Relaxed structures from a DFT study of Cl on C's site next to interstitial H in SiC (P63mc); 4H polytype

They can include metastable forms, forms that only their symmetry keeps from distorting, and reference structures, such as a clean host or a free molecule. Many lattices were held, and may come from another functional. Learned potentials proposed many of the starting structures, and made any amorphous part.

A supercell with the defect (47 C, 1 Cl, 1 H and 48 Si atoms, charge +2), relaxed in r2SCAN:
97
Lattice="9.2337 5.3311 0 -9.2337 5.3311 0 0 5.3311 10.0772" pbc="T T T"
Si -4.608 2.665 -0.001
Si 4.609 2.665 0
Cl -0.001 10.666 1.85
C -1.597 2.674 1.853
C 1.597 2.674 1.851
C -6.127 5.331 1.884
C -3.073 5.333 1.881
C 3.073 5.335 1.883
C 6.126 5.33 1.884
C 0 5.384 1.861
C -4.621 7.993 1.892
C -1.553 7.981 1.886
C 1.553 7.98 1.885
C 4.618 7.993 1.892
Si -4.57 4.431 2.525
Si 4.571 4.431 2.526
Si -1.525 4.465 2.53
Si 1.527 4.465 2.529
Si -6.149 7.112 2.531
Si -3.104 7.077 2.525
Si 0.001 7.112 2.533
Si 3.106 7.078 2.526
Si 6.148 7.111 2.531
Si -1.828 9.613 2.632
Si 1.828 9.613 2.63
Si 0.001 2.335 2.705
H 0.002 3.7 3.251
C -1.563 4.461 4.439
C 1.564 4.461 4.438
C -6.153 7.106 4.418
C -3.081 7.108 4.416
C 0.001 7.114 4.423
C 3.083 7.109 4.417
C 6.153 7.106 4.418
C -4.615 9.772 4.414
C -1.556 9.765 4.429
C 1.557 9.765 4.429
C 4.617 9.773 4.414
C 0.001 12.433 4.46
Si -3.092 5.337 5.049
Si 0 5.335 5.049
Si 3.093 5.337 5.049
Si -4.617 8 5.044
Si 4.617 8.001 5.044
Si 0 10.661 5.036
Si -7.67 8.007 5.066
Si -1.543 7.977 5.055
Si 1.544 7.978 5.055
Si 7.671 8.007 5.066
Si -3.101 10.676 5.06
Si 3.1 10.676 5.06
C -4.618 7.999 6.927
C -1.544 8.006 6.926
C 1.543 8.006 6.926
C 4.617 8 6.928
C -6.139 10.664 6.929
C -3.081 10.665 6.932
C -0.001 10.658 6.916
C 3.08 10.665 6.932
C 6.138 10.664 6.929
C -1.553 13.325 6.934
C 1.551 13.325 6.934
C -0.001 5.333 6.956
Si -1.577 6.237 7.517
Si 1.575 6.238 7.516
Si -0.001 14.18 7.515
Si -6.147 8.889 7.558
Si -3.088 8.892 7.557
Si -0.001 8.888 7.557
Si 3.085 8.893 7.557
Si 6.145 8.89 7.559
Si -1.544 11.547 7.554
Si 1.541 11.547 7.554
Si -4.612 11.56 7.563
Si 4.61 11.56 7.563
C -1.565 6.231 9.423
C 1.564 6.231 9.423
C -3.081 8.89 9.446
C 3.08 8.89 9.446
C -1.542 11.556 9.444
C 1.541 11.555 9.444
C 0 14.188 9.425
C -6.15 8.886 9.453
C -0.001 8.893 9.452
C 6.148 8.886 9.453
C -4.617 11.555 9.456
C 4.616 11.555 9.456
Si 0.001 5.331 9.621
Si -1.543 8.014 10.061
Si 1.544 8.014 10.06
Si -6.138 10.651 10.061
Si -3.076 10.664 10.071
Si 0 10.68 10.066
Si 3.077 10.664 10.071
Si 6.139 10.652 10.061
Si -1.559 13.322 10.059
Si 1.56 13.322 10.059

A supercell with the defect (47 C, 1 Cl, 1 H and 48 Si atoms, charge +2), relaxed in HSE06:
97
Lattice="9.2337 5.3311 0 -9.2337 5.3311 0 0 5.3311 10.0772" pbc="T T T"
C -1.597 2.676 1.854
C 1.597 2.676 1.852
C -6.127 5.331 1.884
C -3.074 5.334 1.88
C 3.074 5.335 1.882
C 6.126 5.331 1.884
C 0 5.38 1.863
C -4.62 7.993 1.892
C -1.552 7.979 1.885
C 1.553 7.979 1.885
C 4.618 7.994 1.892
Cl 0 10.665 1.851
Si -4.57 4.432 2.524
Si 4.571 4.432 2.525
Si -1.529 4.466 2.529
Si 1.53 4.466 2.528
Si -6.148 7.112 2.531
Si -3.104 7.077 2.525
Si 0.001 7.111 2.534
Si 3.106 7.078 2.526
Si 6.148 7.112 2.531
Si -1.829 9.612 2.632
Si 1.829 9.612 2.631
Si 0.001 2.34 2.709
H 0.002 3.7 3.273
C -1.564 4.461 4.438
C 1.564 4.461 4.437
C -6.153 7.106 4.418
C -3.081 7.108 4.416
C 0.001 7.114 4.424
C 3.083 7.109 4.416
C 6.153 7.106 4.418
C -4.615 9.772 4.414
C -1.556 9.764 4.43
C 1.557 9.764 4.43
C 4.617 9.773 4.414
C 0.001 12.431 4.461
Si -3.092 5.337 5.048
Si 0 5.334 5.047
Si 3.093 5.337 5.048
Si -4.617 8 5.043
Si 4.617 8 5.043
Si 0 10.659 5.036
Si -7.671 8.007 5.064
Si -1.544 7.977 5.055
Si 1.545 7.977 5.055
Si 7.671 8.007 5.064
Si -3.1 10.676 5.06
Si 3.1 10.676 5.06
C -4.618 7.999 6.927
C -1.544 8.006 6.927
C 1.543 8.006 6.927
C 4.617 8 6.927
C -6.139 10.664 6.929
C -3.081 10.665 6.932
C -0.001 10.657 6.916
C 3.08 10.665 6.932
C 6.138 10.664 6.929
C -1.553 13.325 6.934
C 1.552 13.325 6.934
C -0.001 5.333 6.957
Si -1.577 6.237 7.516
Si 1.575 6.238 7.516
Si -0.001 14.179 7.514
Si -6.148 8.889 7.558
Si -3.088 8.892 7.557
Si -0.001 8.888 7.557
Si 3.085 8.893 7.557
Si 6.145 8.89 7.558
Si -1.543 11.547 7.553
Si 1.541 11.547 7.553
Si -4.612 11.56 7.563
Si 4.61 11.56 7.563
C -1.565 6.232 9.423
C 1.565 6.232 9.423
C -3.081 8.89 9.446
C 3.08 8.89 9.446
C -1.542 11.555 9.444
C 1.541 11.555 9.444
C 0 14.187 9.425
C -6.15 8.886 9.452
C -0.001 8.893 9.452
C 6.149 8.886 9.453
C -4.617 11.555 9.456
C 4.616 11.556 9.455
Si 0.001 5.331 9.619
Si -4.609 7.997 10.076
Si -1.543 8.014 10.061
Si 1.544 8.015 10.061
Si 4.609 7.996 10.076
Si -6.138 10.651 10.06
Si -3.076 10.664 10.069
Si 0 10.679 10.066
Si 3.077 10.664 10.069
Si 6.139 10.652 10.06
Si -1.559 13.322 10.058
Si 1.56 13.321 10.058

A supercell with the defect (47 C, 1 Cl, 1 H and 48 Si atoms, charge +2), relaxed in PBEsol:
97
Lattice="9.2337 5.3311 0 -9.2337 5.3311 0 0 5.3311 10.0772" pbc="T T T"
Si 4.61 2.666 -0.001
Cl -0.001 10.674 1.849
C -1.599 2.675 1.854
C 1.599 2.675 1.851
C -6.126 5.334 1.881
C -3.073 5.334 1.879
C 3.073 5.336 1.882
C 6.123 5.334 1.882
C -0.001 5.378 1.863
C -4.619 7.994 1.892
C -1.55 7.978 1.883
C 1.551 7.977 1.883
C 4.616 7.995 1.891
Si -4.572 4.432 2.524
Si 4.572 4.432 2.525
Si -1.529 4.465 2.529
Si 1.53 4.465 2.528
Si -6.147 7.112 2.531
Si -3.102 7.079 2.524
Si 0.001 7.11 2.534
Si 3.105 7.079 2.526
Si 6.146 7.112 2.531
Si -1.83 9.612 2.633
Si 1.83 9.612 2.631
Si 0.001 2.327 2.705
H 0.002 3.707 3.286
C -1.563 4.46 4.437
C 1.563 4.46 4.436
C -6.152 7.106 4.417
C -3.08 7.108 4.415
C 0.001 7.114 4.424
C 3.083 7.11 4.415
C 6.153 7.106 4.417
C -4.614 9.772 4.413
C -1.555 9.765 4.433
C 1.556 9.765 4.432
C 4.617 9.773 4.413
C 0.001 12.429 4.462
Si -3.093 5.337 5.048
Si 0 5.334 5.05
Si 3.094 5.338 5.048
Si -4.616 8 5.043
Si 4.617 8.001 5.043
Si 0 10.658 5.038
Si -7.671 8.006 5.063
Si -1.543 7.977 5.055
Si 1.544 7.978 5.055
Si 7.671 8.006 5.063
Si -3.1 10.676 5.06
Si 3.1 10.676 5.06
C -4.618 7.999 6.926
C -1.544 8.007 6.927
C 1.542 8.007 6.927
C 4.616 8 6.927
C -6.138 10.663 6.928
C -3.081 10.665 6.932
C -0.001 10.657 6.918
C 3.08 10.665 6.932
C 6.137 10.663 6.929
C -1.554 13.324 6.934
C 1.552 13.324 6.934
C -0.001 5.333 6.96
Si -1.578 6.238 7.516
Si 1.575 6.238 7.516
Si -0.001 14.179 7.515
Si -6.148 8.889 7.558
Si -3.088 8.892 7.557
Si -0.001 8.888 7.558
Si 3.086 8.893 7.557
Si 6.145 8.89 7.558
Si -1.543 11.547 7.553
Si 1.541 11.547 7.553
Si -4.612 11.561 7.563
Si 4.61 11.561 7.563
C -1.568 6.234 9.424
C 1.568 6.234 9.423
C -3.081 8.89 9.445
C 3.081 8.891 9.446
C -1.542 11.554 9.443
C 1.541 11.554 9.443
C 0 14.184 9.426
C -6.15 8.886 9.452
C -0.001 8.892 9.452
C 6.149 8.886 9.453
C -4.616 11.556 9.455
C 4.615 11.557 9.455
Si 0.001 5.331 9.616
Si -4.609 7.997 10.076
Si -1.544 8.014 10.06
Si 1.545 8.015 10.06
Si -6.138 10.652 10.06
Si -3.076 10.664 10.069
Si 0 10.678 10.065
Si 3.077 10.664 10.069
Si 6.139 10.653 10.06
Si -1.558 13.321 10.058
Si 1.56 13.32 10.058

A supercell with the defect (47 C, 1 Cl, 1 H and 48 Si atoms, charge +2), relaxed in RPBE:
97
Lattice="9.2337 5.3311 0 -9.2337 5.3311 0 0 5.3311 10.0772" pbc="T T T"
Cl -0.001 10.673 1.85
C -1.599 2.673 1.853
C 1.599 2.674 1.85
C -6.126 5.335 1.881
C -3.072 5.333 1.88
C 3.072 5.335 1.882
C 6.123 5.334 1.882
C 0 5.38 1.862
C -4.619 7.994 1.892
C -1.55 7.978 1.883
C 1.551 7.977 1.883
C 4.616 7.995 1.891
Si -4.572 4.432 2.524
Si 4.572 4.432 2.525
Si -1.527 4.465 2.53
Si 1.528 4.464 2.529
Si -6.147 7.112 2.531
Si -3.102 7.078 2.525
Si 0.001 7.11 2.535
Si 3.105 7.079 2.526
Si 6.146 7.112 2.532
Si -1.832 9.611 2.633
Si 1.832 9.611 2.632
Si 0.001 2.328 2.706
H 0.002 3.703 3.274
C -1.564 4.461 4.439
C 1.564 4.461 4.438
C -6.153 7.106 4.417
C -3.081 7.109 4.415
C 0.001 7.113 4.424
C 3.083 7.11 4.416
C 6.153 7.106 4.417
C -4.614 9.772 4.413
C -1.555 9.765 4.433
C 1.556 9.765 4.432
C 4.616 9.773 4.413
C 0.001 12.428 4.463
Si -3.093 5.338 5.049
Si 0 5.334 5.049
Si 3.095 5.338 5.048
Si -4.617 8 5.043
Si 4.617 8.001 5.043
Si 0 10.658 5.039
Si -7.671 8.006 5.063
Si -1.543 7.977 5.055
Si 1.544 7.977 5.055
Si 7.672 8.006 5.063
Si -3.1 10.676 5.06
Si 3.1 10.676 5.06
C -4.618 7.999 6.927
C -1.544 8.007 6.927
C 1.542 8.007 6.927
C 4.617 8 6.927
C -6.138 10.663 6.929
C -3.081 10.665 6.933
C -0.001 10.657 6.918
C 3.08 10.665 6.932
C 6.137 10.663 6.929
C -1.554 13.324 6.934
C 1.552 13.324 6.934
C -0.001 5.333 6.961
Si -1.579 6.238 7.517
Si 1.576 6.238 7.516
Si -0.001 14.178 7.516
Si -6.147 8.889 7.558
Si -3.088 8.893 7.557
Si -0.001 8.888 7.559
Si 3.086 8.893 7.557
Si 6.145 8.89 7.559
Si -1.543 11.547 7.554
Si 1.541 11.547 7.554
Si -4.611 11.561 7.563
Si 4.609 11.561 7.563
C -1.569 6.234 9.424
C 1.569 6.234 9.423
C -3.082 8.89 9.445
C 3.081 8.891 9.445
C -1.542 11.554 9.443
C 1.541 11.554 9.443
C 0 14.183 9.426
C -6.15 8.886 9.452
C -0.001 8.892 9.452
C 6.149 8.886 9.453
C -4.616 11.556 9.456
C 4.615 11.556 9.455
Si 0.001 5.331 9.61
Si -4.609 7.997 10.076
Si -1.544 8.014 10.06
Si 1.545 8.015 10.059
Si 4.61 7.997 10.076
Si -6.138 10.652 10.06
Si -3.076 10.664 10.069
Si 0 10.678 10.065
Si 3.077 10.664 10.069
Si 6.138 10.652 10.06
Si -1.559 13.321 10.058
Si 1.56 13.321 10.058
